Relaxed structures: amorphous Si52Na20P16B12 oxide

A learned potential made each cell by melting and quenching, and DFT then relaxed it at 0 K.

A cell of the glass, with its volume free (B5Na7O64P6Si19), relaxed in r2SCAN+rVV10:
101
Lattice="11.1985 0 0 0 11.1985 0 0 0 11.1985" pbc="T T T"
O 3.586 1.87 0.01
O 7.768 2.233 0.143
Si 9.549 10.593 0.083
O 11.009 3.432 0.441
O 4.386 5.903 0.368
O 10.251 0.72 0.695
Si 6.658 3.264 0.7
O 2.189 4.383 0.758
O 7.31 4.774 0.823
O 1.374 1.448 1.087
O 8.249 6.942 1.222
O 9.421 9.384 1.18
Si 0.641 4.47 1.343
O 0.447 6.133 1.357
Si 3.358 5.236 1.451
O 6.794 9.156 1.634
Si 8.296 8.455 1.827
P 8.199 5.495 1.858
O 9.501 4.893 2.145
B 1.348 6.874 2.092
O 6.285 2.803 2.21
O 2.663 6.51 2.204
O 5.061 10.861 2.296
O 4.23 4.425 2.497
O 0.749 4.016 2.915
O 0.939 7.952 2.859
P 6.24 9.992 2.867
O 3.945 1.865 2.992
Si 4.979 3.141 3.108
O 7.343 5.591 3.17
Na 8.938 1.319 3.339
Na 1.21 1.398 3.294
O 8.526 8.233 3.404
O 2.738 10.942 3.438
P 4.064 0.377 3.513
O 7.357 10.725 3.492
O 5.536 8.895 3.69
Si 0.692 7.728 4.442
B 9.298 7.762 4.408
Si 0.699 4.516 4.456
O 5.391 3.495 4.6
O 4.9 0.316 4.728
O 0.682 6.127 4.656
Si 7.531 5.869 4.793
O 10.44 8.409 4.786
O 10.772 1.218 4.936
O 7.696 2.109 4.896
O 2.072 3.924 5.104
O 8.962 6.631 5.098
O 6.454 6.984 5.105
O 10.625 3.886 5.226
Si 5.448 8.189 5.171
O 3.94 7.673 5.314
Si 6.711 3.132 5.53
O 1.58 8.483 5.56
Na 6.951 0.221 5.687
O 7.414 4.612 5.741
Si 10.684 2.413 5.983
Na 0.135 10.464 6.069
O 5.833 9.397 6.199
Si 2.871 8.058 6.456
O 3.462 2.224 6.59
Si 2.247 3.269 6.596
O 0.869 2.496 6.908
O 6.048 2.638 6.94
O 9.519 2.375 7.121
O 3.388 9.367 7.294
O 2.482 6.848 7.45
Si 4.741 1.911 7.541
O 5.358 7.117 7.525
Na 9.637 7.4 7.549
Si 4.919 9.919 7.461
O 5.029 0.294 7.552
O 2.533 4.481 7.636
O 11.105 9.104 7.991
O 9.937 11.17 8.005
B 2.912 5.694 8.059
Si 9.389 1.465 8.438
O 7.677 7.737 8.534
P 6.203 7.732 8.58
B 10.487 10.06 8.66
O 7.801 1.32 8.809
O 5.645 9.252 8.793
O 4.361 2.369 9.008
O 3.65 5.721 9.244
O 10.117 2.028 9.739
Na 1.581 9.14 9.779
O 1.286 1.518 10.013
O 5.728 7.05 9.977
O 10.449 10.017 10.069
Si 7.282 1.043 10.323
B 4.76 2.129 10.349
P 4.21 6.728 10.279
O 5.681 0.914 10.434
O 3.408 7.96 10.427
O 8.016 10.878 10.827
O 5.417 3.312 10.909
O 2.618 10.776 10.94
Si 11.157 1.895 11.043
Na 4.722 10.023 11.038
P 2.312 1.03 11.121

A cell of the glass, with its volume free (B4Na8O63P6Si19), relaxed in r2SCAN+rVV10:
100
Lattice="11.2447 0 0 0 11.2447 0 0 0 11.2447" pbc="T T T"
O 2.242 9.182 0.093
O 4.098 4.576 0.166
O 0.624 7.045 0.402
Si 10.635 2.285 0.517
O 10.415 10.483 0.488
O 9.248 1.482 0.636
O 3.266 6.737 0.696
Si 8.545 5.465 0.782
O 3.31 2.282 0.99
B 0.176 5.942 1.031
P 9.174 11.138 0.955
B 3.655 5.503 1.122
O 10.1 5.629 1.097
O 6.748 8.988 1.246
O 8.014 4.02 1.254
O 1.06 5.08 1.638
O 7.774 6.628 1.565
O 11.21 2.712 1.929
O 6.442 2.059 2.008
Na 2.297 10.437 2.031
Si 7.162 7.871 2.348
O 8.675 10.973 2.328
O 3.741 5.224 2.432
Si 7.207 3.321 2.553
Si 0.704 3.914 2.728
Na 6.573 0.014 2.952
Na 4.322 1.708 2.999
O 6.318 4.498 3.236
O 5.867 7.466 3.174
O 2.073 3.468 3.432
O 8.177 8.501 3.43
O 4.238 10.477 3.384
O 0.739 0.175 3.615
O 8.348 3.053 3.736
O 10.952 4.506 3.845
Si 3.263 4.555 3.814
O 10.375 9.601 4.169
O 10.076 6.942 4.271
O 4.397 3.548 4.425
B 5.647 4.399 4.503
Si 9.363 8.373 4.489
O 2.424 5.707 4.633
P 11.066 10.904 4.628
Si 5.507 7.136 4.711
Si 4.309 9.827 4.813
O 6.059 1.316 4.908
O 4.972 5.652 4.865
Si 10.405 5.51 4.965
O 9.966 0.694 5.093
O 4.342 8.198 5.063
Si 8.11 3.578 5.246
O 1.468 8.153 5.351
O 6.579 3.972 5.573
O 9.1 4.833 5.618
O 5.733 10.209 5.598
Si 1.74 6.594 5.749
O 6.795 7.187 5.707
O 3.07 10.271 5.8
P 6.263 0.368 6.036
O 8.924 8.544 6.048
O 0.476 10.522 5.999
O 7.848 0.011 6.137
O 0.308 5.846 6.102
Si 1.729 9.515 6.227
O 8.613 2.387 6.285
P 9.094 0.928 6.429
Na 4.836 2.792 6.566
Si 7.695 7.859 6.853
O 2.568 6.646 7.161
O 5.773 0.782 7.381
O 2.863 3.255 7.491
O 9.78 0.633 7.676
O 6.729 8.867 7.698
O 1.733 9.072 7.799
O 8.321 6.872 8.015
Si 2.681 7.833 8.289
Na 1.329 5.078 8.387
O 4.163 8.454 8.398
P 2.342 2.453 8.626
O 0.739 2.799 8.645
O 2.589 1 8.773
Si 5.683 8.475 8.874
Na 4.699 0.394 9.304
O 6.138 7.016 9.452
Si 7.779 6.895 9.557
O 2.144 7.12 9.613
B 0.151 2.572 9.849
O 2.65 3.264 9.991
O 5.903 9.609 10.046
Na 0.855 10.56 10.132
O 5.009 2.483 10.315
O 8.191 8.292 10.325
O 8.264 5.633 10.419
O 10.52 3.423 10.525
O 0.435 1.514 10.709
Si 7.225 9.415 11.009
Na 7.09 2.19 11.098
P 3.853 3.048 11.087
O 7.964 10.852 11.136
Si 2.11 7.627 11.22

A cell of the glass, with its volume free (B4Na8O65P6Si20), relaxed in r2SCAN+rVV10:
103
Lattice="11.2555 0 0 0 11.2555 0 0 0 11.2555" pbc="T T T"
Si 9.709 8.686 0.018
Si 9.622 1.536 0.131
Na 8.014 4.894 0.058
O 6.26 3.009 0.224
O 6.752 6.62 0.634
Si 2.939 9.392 0.569
B 6.446 7.805 0.657
O 6.151 9.063 0.679
O 6.114 0.408 0.789
Si 1.024 0.476 0.752
O 1.032 5.832 0.822
O 10.344 7.353 0.751
O 10.67 0.578 0.945
Si 1.276 4.225 1.113
O 9.009 9.551 1.136
O 1.632 10.294 1.06
O 9.007 2.555 1.274
Si 5.857 1.883 1.387
O 4.286 2.075 1.609
O 1.728 1.562 1.706
O 3.413 8.611 1.838
O 11.235 3.704 1.889
O 2.552 3.967 2.076
Si 2.928 2.397 2.357
Si 9.888 3.114 2.536
Si 8.649 9.74 2.715
O 6.654 2.074 2.771
O 8.048 11.204 2.916
O 7.575 8.596 3.113
Na 1.442 9.188 3.21
Na 5.152 9.18 3.277
O 9.21 4.333 3.394
O 10.262 1.936 3.591
O 9.998 9.582 3.653
Si 6.892 0.759 3.768
O 3.027 2.087 3.962
O 1.546 11.249 3.984
O 6.913 6.542 4.12
O 5.581 11.226 4.091
B 7.508 7.9 4.392
P 2.132 1.052 4.833
Si 9.583 4.733 4.945
O 10.9 5.646 5.044
O 8.819 7.726 5.018
O 5.969 4.384 5.096
O 7.688 1.252 5.153
Si 10.656 2.04 5.165
Si 9.699 9.064 5.197
O 1.016 2.107 5.309
P 6.761 5.602 5.321
O 6.579 8.596 5.282
Na 3.764 4.17 5.365
O 2.361 6.003 5.406
O 9.928 3.358 5.742
O 8.233 5.193 5.754
O 8.663 10.101 5.941
O 11.091 8.947 5.996
O 2.87 0.649 6.056
O 10.131 0.866 6.129
Si 0.948 5.791 6.063
Si 8.57 0.416 6.248
Na 4.962 11.169 6.317
O 6.214 6.405 6.554
Si 6.177 8.08 6.763
Na 7.211 3.115 6.859
O 0.922 4.455 7.036
Na 2.96 7.652 6.963
O 5.117 2.374 7.069
O 0.599 6.979 7.114
B 0.025 8.251 7.243
O 4.845 8.73 7.246
O 7.875 0.828 7.663
B 1.653 3.562 7.694
O 3.048 3.582 7.661
O 9.882 8.109 7.933
O 7.398 8.234 7.939
Na 1.837 0.047 8.032
P 4.124 2.485 8.169
O 0.917 9.005 8.211
O 1.023 2.589 8.438
P 8.676 8.7 8.616
O 3.512 1.285 8.761
O 8.773 10.204 8.776
Si 7.64 0.265 9.235
O 4.8 3.333 9.418
O 7.261 3.947 9.382
O 6.464 1.541 9.47
O 6.483 10.419 9.73
Si 0.889 8.54 9.76
P 6.269 2.983 9.894
O 0.425 6.954 9.935
Si 0.776 2.411 10.007
O 8.657 8.15 10.106
O 10.449 2.414 10.307
O 8.552 0.72 10.534
O 1.305 0.926 10.455
O 2.301 8.641 10.493
O 10.957 9.383 10.52
O 10.176 5.135 10.824
O 1.502 3.559 10.9
O 4.065 10.343 11.086
Si 5.663 10.428 11.118
P 11.073 6.233 11.171

A cell of the glass, with its volume free (B5Na7O64P6Si19), relaxed in r2SCAN+rVV10:
101
Lattice="11.2365 0 0 0 11.2365 0 0 0 11.2365" pbc="T T T"
O 7.783 0.002 0.044
O 1.54 2.058 0.083
O 4.106 1.815 0.436
O 2.677 10.854 0.376
O 8.406 3.684 0.51
O 1.063 4.706 0.512
O 4.773 8.102 0.582
Si 5.474 2.578 0.751
Si 2.219 5.814 0.844
B 0.685 8.311 0.798
Si 9.25 7.277 0.87
O 1.636 7.258 1.081
O 10.586 8.038 1.232
O 5.519 10.56 1.176
Si 6.92 0.129 1.337
O 7.968 8.201 1.288
O 5.139 4.008 1.436
O 6.432 1.655 1.713
O 9.23 5.878 1.668
Si 4.935 9.181 1.746
O 1.039 9.518 1.708
Si 9.002 4.305 1.881
P 2.279 10.389 1.852
O 3.058 5.291 2.145
O 10.386 3.53 2.254
O 3.451 9.466 2.343
O 7.748 10.596 2.538
Si 7.571 8.968 2.643
O 2.054 0.298 2.741
P 4.454 4.741 2.685
Na 10.507 10.765 2.695
O 5.967 8.705 2.927
O 5.32 5.866 3.085
O 8.022 4.123 3.163
P 10.811 2.82 3.646
O 10.25 1.443 3.663
O 4.113 3.691 3.704
O 8.602 8.443 3.739
O 1.039 3.024 3.836
Na 2.894 1.79 4.129
Na 6.135 2.73 4.274
Na 1.973 4.91 4.559
O 10.079 3.721 4.731
Si 8.568 4.394 4.722
Na 5.047 7.365 4.667
O 8.908 6 4.844
O 2.926 7.102 5.096
Si 8.66 7.547 5.079
O 4.984 0.99 5.197
O 7.563 3.743 5.724
O 7.167 7.75 5.71
O 9.718 8.314 5.996
O 1.091 8.567 6.031
P 1.922 7.224 6.195
O 1.041 6.053 6.402
P 4.745 0.524 6.586
O 10.938 10.649 6.637
Si 10.938 9.006 6.758
O 4.074 10.469 6.892
Na 8.077 2.071 7.033
O 6.218 0.535 7.333
O 5.313 7.211 7.295
Si 6.795 7.857 7.269
O 1.662 1.189 7.407
O 3.972 1.683 7.377
O 2.697 7.62 7.562
O 6.877 9.417 7.684
Si 0.24 0.464 7.753
O 10.364 1.643 7.955
B 2.842 1.307 8.086
O 7.863 7.023 8.141
Si 4.02 6.985 8.231
O 10.828 8.6 8.312
O 3.812 5.411 8.548
P 6.615 10.729 8.503
O 7.994 0.033 8.902
Na 3.24 9.857 9.019
O 0.523 10.852 9.113
O 8.489 3.025 9.168
O 2.982 0.95 9.404
Si 9.901 2.239 9.416
O 5.55 10.556 9.499
O 2.302 3.874 9.578
B 3.115 4.976 9.649
O 4.198 7.887 9.569
Si 7.675 6.687 9.713
Si 10.969 9.5 9.67
O 10.963 3.328 9.938
O 7.181 5.168 9.885
O 6.455 7.611 10.221
O 9.529 9.904 10.272
B 8.791 11.144 10.297
O 9.688 1.033 10.421
Si 7.591 3.694 10.353
O 9.035 6.952 10.522
B 5.168 7.867 10.544
O 6.228 2.853 10.583
Si 1.133 3.497 10.685
O 0.742 8.744 10.657
O 3.244 5.694 10.808
Si 2.826 1.139 11.002

A cell of the glass, with its volume free (B4Na8O65P6Si20), relaxed in r2SCAN+rVV10:
103
Lattice="11.2383 0 0 0 11.2383 0 0 0 11.2383" pbc="T T T"
O 9.456 8.018 0.01
O 8.513 0.786 0.383
Na 1.769 9.811 0.53
Si 8.36 2.381 0.755
Na 4.395 0.578 0.927
Si 8.501 8.941 0.893
O 3.186 2.848 1.063
Na 10.856 0.489 1.295
O 9.744 2.727 1.483
O 7.488 7.93 1.692
O 7.125 2.454 1.819
O 0.998 2.682 1.924
O 9.457 9.764 1.888
B 2.342 2.996 2.223
O 10.857 4.906 2.415
O 8.663 5.827 2.392
Si 10.86 3.28 2.517
O 3.073 0.316 2.65
O 0.944 10.214 2.574
O 6.162 6.149 2.834
P 7.458 6.798 2.757
B 9.992 5.833 2.856
Na 3.936 5.549 3.133
O 9.818 0.621 3.401
Si 6.859 2.375 3.422
O 2.789 3.451 3.359
O 7.551 10.271 3.408
Si 9.178 10.383 3.395
P 1.889 11.012 3.415
O 3.621 7.735 3.73
O 5.987 1.016 3.772
O 5.923 3.644 3.812
O 10.4 6.776 3.754
O 10.578 2.865 4.046
O 5.051 9.804 4.021
O 7.918 7.459 4.11
Na 3.807 1.678 4.284
O 8.15 2.505 4.349
O 1.302 0.735 4.41
O 9.824 9.304 4.43
Si 6.353 10.756 4.379
P 3.828 8.969 4.48
O 2.616 9.937 4.536
Si 9.46 7.765 4.624
Si 9.544 1.681 4.742
Na 1.283 2.983 5.253
Si 5.695 4.145 5.326
O 4.445 5.173 5.388
O 8.771 0.349 5.475
O 1.823 5.079 5.909
O 6.616 10.614 5.934
O 4.119 8.726 6.041
O 5.201 2.776 6.096
O 6.955 4.831 6.053
O 9.6 7.379 6.179
O 10.22 2.156 6.317
O 3.003 1.851 6.476
Si 3.233 5.271 6.496
Na 1.669 11.126 6.465
B 3.949 2.673 6.684
Si 8.064 10.974 6.836
Na 0.42 6.493 6.881
O 1.753 8.365 6.887
P 3.176 8.139 7.195
O 3.599 6.65 7.336
O 8.285 9.398 7.313
Si 8.738 7.896 7.491
O 3.753 3.96 7.562
Si 7.253 5.31 7.581
O 7.459 6.912 7.625
O 9.638 0.137 7.73
P 10.196 1.546 7.761
O 7.281 0.738 7.896
O 0.462 1.449 8.149
O 8.536 4.487 8.069
O 5.973 4.982 8.537
O 3.69 8.789 8.481
O 4.901 11.06 8.485
O 1.377 5.402 8.648
O 2.323 11.048 8.643
O 9.781 7.591 8.701
O 5.415 2.377 8.839
O 9.468 2.397 8.77
Si 6.039 0.875 8.871
Si 4.868 3.878 8.858
Si 3.668 10.3 9.22
Si 1.377 0.895 9.451
Si 9.131 3.994 9.532
O 2.324 2.205 9.824
O 10.801 4.076 9.811
P 0.699 5.12 9.918
O 4.062 4.15 10.206
O 8.872 5.58 10.232
Si 9.773 6.886 10.171
O 6.479 0.62 10.433
O 0.087 6.422 10.54
O 0.622 0.265 10.654
O 8.167 3.27 10.675
Si 2.777 3.366 10.836
O 3.709 10.227 10.776
O 1.635 4.546 11.022
B 7.542 0.013 11.054
O 7.578 9.893 11.2

A cell of the glass, with its volume free (B5Na7O64P6Si19), relaxed in r2SCAN+rVV10:
101
Lattice="11.2046 0 0 0 11.2046 0 0 0 11.2046" pbc="T T T"
O 5.69 1.994 0.209
Si 1.475 6.143 0.277
O 9.246 5.279 0.402
B 5.408 10.12 0.451
O 8.255 8.242 0.609
O 1.369 2.011 0.771
Si 10.398 4.245 0.847
O 0.61 4.968 0.942
O 5.726 8.783 0.926
O 6.864 4.429 0.958
O 4.625 5.725 1.368
O 2.501 6.696 1.354
P 5.256 1.369 1.456
O 5.549 11.059 1.584
O 3.722 1.526 1.733
O 8.692 1.549 1.76
Si 7.044 8.331 1.791
Si 6.062 5.394 2.001
Si 2.159 1.538 2.069
B 3.452 5.957 2.173
O 6.868 6.767 2.236
O 10.079 3.597 2.295
Na 9.937 7.972 2.357
O 1.685 0.025 2.481
O 2.901 4.607 2.562
O 5.884 1.928 2.761
P 9.255 2.382 2.872
O 1.957 8.805 3.012
O 7.506 9.203 3.017
Na 8.939 10.879 3.176
O 1.876 2.516 3.339
O 3.738 6.766 3.348
O 10.94 9.872 3.341
O 5.923 4.547 3.371
P 1.199 10.101 3.441
O 8.087 3.114 3.646
Si 6.464 3.086 3.743
P 2.353 3.952 3.835
O 10.08 1.634 3.861
O 10.529 6.545 3.892
O 0.918 4.627 4.093
Si 2.732 7.754 4.062
Na 5.761 9.642 4.665
P 0.339 5.935 4.768
O 1.569 6.939 4.911
O 1.663 10.458 4.869
O 3.165 3.905 5.04
O 3.531 8.787 5.016
O 5.989 2.63 5.186
Na 0.1 1.37 5.684
B 2.84 9.821 5.77
O 3.749 10.843 6.134
O 11.081 5.599 6.167
Na 10.948 9.263 6.289
O 7.399 0.906 6.587
Si 6.333 2.146 6.673
O 2.063 9.246 6.846
O 9.886 11.071 6.83
O 2.322 1.624 7.014
O 0.357 3.336 7.021
Si 3.663 0.721 7.339
O 4.962 1.673 7.373
B 10.907 4.618 7.366
O 7.063 3.364 7.452
Si 8.68 0.54 7.56
O 9.506 4.47 7.65
O 2.582 6.692 7.75
Si 1.655 2.828 7.856
O 2.702 4.05 8.118
Si 2.113 8.206 8.053
O 5.665 10.148 8.141
Si 8.462 3.444 8.281
O 9.049 1.925 8.372
O 0.403 5.254 8.485
O 0.536 8.171 8.505
Si 2.006 5.422 8.597
O 3.343 0.14 8.815
O 8.029 10.842 8.824
P 6.709 10.076 9.165
O 1.241 2.263 9.328
O 7.137 8.582 9.34
O 3.021 8.731 9.293
O 9.452 7.408 9.571
O 7.98 3.778 9.816
Si 10.884 8.065 9.87
Si 3.052 10.247 9.937
O 2.34 5.724 10.17
O 7.196 6.274 10.338
Si 8.04 7.657 10.308
O 10.575 9.556 10.412
O 1.563 10.521 10.529
B 0.202 10.621 10.504
O 10.793 0.622 10.611
O 6.408 10.579 10.6
Si 0.416 2.014 10.665
Na 7.925 1.387 10.84
O 10.476 3.123 10.896
Si 7.8 4.896 10.947
Na 4.278 7.368 10.951
O 0.447 7.327 11.076
O 4.066 10.152 11.149
